Relaxed surfaces of Pr2O2S (P-3m1)

Miller indices refer to the conventional cell with roughly a = 4.0 Å, c = 6.9 Å. A slab's termination, or an adsorbate's site, needn't be the most stable one. Unless it was free, the lattice is the bulk crystal's, which may come from another functional.

A (01-11) slab (10 O, 10 Pr and 5 S atoms), relaxed in r2SCAN:
25
Lattice="4.0138 0 0 -2.0069 7.722 0 0 0 29.8114" pbc="T T F"
O 2.007 4.308 7.961
S 0 0.016 8.591
Pr 0 5.375 8.552
Pr 2.007 2.225 8.966
O 0 3.268 9.716
O 0 5.941 10.859
Pr 2.007 7.031 11.589
S 2.007 1.559 11.811
Pr 0 3.815 12.003
O 2.007 4.905 12.722
O 2.007 7.523 13.971
Pr 2.007 0.867 14.74
S 0 3.129 14.906
Pr 2.007 5.392 15.072
O 0 6.458 15.84
O 2.007 1.354 17.089
Pr 0 2.444 17.808
S 2.007 4.7 18
Pr 0 6.95 18.222
O 0 0.318 18.953
O 0 2.991 20.095
Pr 2.007 4.034 20.845
S 0 6.243 21.22
Pr 0 0.884 21.259
O 2.007 1.951 21.851
